Relaxed structures from a DFT study of Ti at the (20-21)[1-210] symmetric tilt grain boundary in hcp Ru

They can include metastable forms and reference structures, such as a clean host or a free molecule. Learned potentials proposed many of the starting structures, and made any amorphous part.

A bicrystal and its third vector (Ru131Ti), relaxed in r2SCAN:
132
Lattice="8.1123 0 0 -4.0562 8.8405 0 0 0 25.0899" pbc="T T T"
Ru 1.351 1.644 0
Ru 4.055 1.643 0
Ru 6.758 1.644 0
Ru -1.354 8.216 0
Ru 1.351 8.216 0
Ru 4.054 8.217 0
Ru -1.354 4.108 1.175
Ru 1.35 4.108 1.175
Ru 4.055 4.108 1.174
Ru -2.707 6.349 1.331
Ru -0.002 6.349 1.33
Ru 2.704 6.349 1.331
Ru 1.349 0.001 2.203
Ru 4.054 0 2.203
Ru 6.759 0.001 2.203
Ru -0.001 2.246 2.37
Ru 2.703 2.245 2.369
Ru 5.407 2.245 2.368
Ru -0.002 4.712 3.386
Ru 2.7 4.712 3.387
Ru 5.409 4.712 3.386
Ru -1.354 6.994 3.519
Ru 1.351 6.993 3.519
Ru 4.055 6.993 3.523
Ru -0.002 0.612 4.483
Ru 2.702 0.611 4.482
Ru 5.406 0.611 4.481
Ru 1.35 2.86 4.662
Ru 4.054 2.863 4.664
Ru 6.759 2.861 4.662
Ru -1.356 5.348 5.611
Ru 1.351 5.348 5.611
Ru 4.054 5.349 5.617
Ru -2.707 7.609 5.806
Ru -0.001 7.61 5.81
Ru 2.704 7.609 5.806
Ru 1.349 1.226 6.727
Ru 4.054 1.228 6.73
Ru 6.759 1.227 6.727
Ru -0.002 3.487 6.923
Ru 2.704 3.488 6.919
Ru 5.406 3.488 6.919
Ru -2.704 5.976 7.873
Ru -0.002 5.973 7.877
Ru 2.7 5.976 7.873
Ru -1.353 8.229 8.057
Ru 1.351 8.229 8.057
Ru 4.055 8.225 8.057
Ru -0.002 1.832 9.021
Ru 2.702 1.851 9.015
Ru 5.406 1.851 9.015
Ru -1.355 4.11 9.145
Ru 1.351 4.11 9.145
Ru 4.054 4.124 9.157
Ru -1.362 6.58 10.143
Ru 1.358 6.58 10.144
Ru 4.054 6.586 10.172
Ru -2.698 8.827 10.347
Ru -0.001 8.837 10.334
Ru 2.696 8.826 10.347
Ru 1.35 2.488 11.201
Ru 4.054 2.483 11.205
Ru 6.758 2.488 11.202
Ru -0.002 4.711 11.38
Ru 2.697 4.731 11.367
Ru 5.412 4.732 11.367
Ru -0.001 0.627 12.546
Ru 2.683 0.663 12.546
Ru 5.427 0.663 12.545
Ru -2.692 7.201 12.544
Ti -0.002 7.167 12.544
Ru 2.689 7.201 12.543
Ru -0.001 4.71 13.709
Ru 2.697 4.731 13.722
Ru 5.413 4.731 13.722
Ru 1.352 2.485 13.889
Ru 4.056 2.481 13.885
Ru 6.759 2.485 13.889
Ru -2.698 8.825 14.743
Ru 2.695 8.825 14.743
Ru -0.001 8.834 14.756
Ru -1.361 6.579 14.947
Ru 1.359 6.579 14.947
Ru 4.055 6.584 14.918
Ru -1.354 4.109 15.945
Ru 1.352 4.109 15.945
Ru 4.055 4.123 15.932
Ru -0.001 1.831 16.069
Ru 2.703 1.85 16.075
Ru 5.408 1.849 16.075
Ru -1.354 8.228 17.034
Ru 1.35 8.228 17.034
Ru 4.054 8.224 17.034
Ru -2.703 5.975 17.217
Ru -0.001 5.973 17.213
Ru 2.701 5.975 17.217
Ru -0.002 3.486 18.167
Ru 2.704 3.487 18.171
Ru 5.405 3.487 18.171
Ru 1.35 1.225 18.362
Ru 4.055 1.227 18.36
Ru 6.76 1.225 18.362
Ru -2.707 7.609 19.284
Ru -0.002 7.61 19.281
Ru 2.704 7.609 19.285
Ru -1.354 5.347 19.478
Ru 1.352 5.347 19.478
Ru 4.055 5.348 19.472
Ru 1.35 2.86 20.428
Ru 4.055 2.862 20.425
Ru 6.759 2.86 20.427
Ru -0.001 0.611 20.606
Ru 2.703 0.61 20.608
Ru 5.408 0.61 20.608
Ru -1.354 6.994 21.571
Ru 1.35 6.994 21.571
Ru 4.054 6.993 21.567
Ru -0.001 4.712 21.703
Ru 2.701 4.712 21.703
Ru 5.409 4.712 21.703
Ru -0.002 2.246 22.719
Ru 2.702 2.245 22.721
Ru 5.406 2.245 22.721
Ru 1.35 0 22.887
Ru 4.055 0 22.887
Ru 6.76 0.001 22.887
Ru -2.707 6.349 23.759
Ru -0.002 6.349 23.76
Ru 2.704 6.349 23.759
Ru -1.354 4.108 23.914
Ru 1.35 4.108 23.914
Ru 4.055 4.108 23.915

A bicrystal and its third vector (Ru43Ti), relaxed in r2SCAN:
44
Lattice="2.7041 0 0 -1.352 8.8405 -0.0007 0.0005 -0.0019 25.1276" pbc="T T T"
Ru 1.352 1.646 0
Ru 1.352 8.221 0
Ru 1.352 4.11 1.175
Ru 0 6.351 1.328
Ru 1.352 0.001 2.204
Ru 0 2.245 2.368
Ru 0 4.716 3.388
Ru 1.352 6.996 3.519
Ru 0 0.612 4.487
Ru 1.352 2.863 4.658
Ru 1.352 5.353 5.612
Ru 0 7.611 5.805
Ru 1.352 1.234 6.729
Ru 0 3.493 6.916
Ru 0 5.976 7.878
Ru 1.352 8.231 8.058
Ru 0 1.849 9.023
Ru 1.352 4.103 9.145
Ru 1.352 6.569 10.136
Ru 0 8.833 10.336
Ru 1.352 2.482 11.207
Ru 0 4.723 11.403
Ru 0 0.679 12.564
Ti 0.005 7.217 12.563
Ru 0 4.719 13.722
Ru 1.352 2.481 13.923
Ru 0 8.831 14.792
Ru 1.352 6.566 14.991
Ru 1.352 4.101 15.985
Ru 0 1.846 16.105
Ru 1.352 8.228 17.069
Ru 0 5.973 17.249
Ru 0 3.49 18.211
Ru 1.352 1.231 18.399
Ru 0 7.607 19.323
Ru 1.352 5.35 19.516
Ru 1.352 2.86 20.47
Ru 0 0.608 20.64
Ru 1.352 6.994 21.609
Ru 0 4.711 21.739
Ru 0 2.244 22.76
Ru 1.352 -0.002 22.924
Ru 0 6.347 23.798
Ru 1.352 4.107 23.954
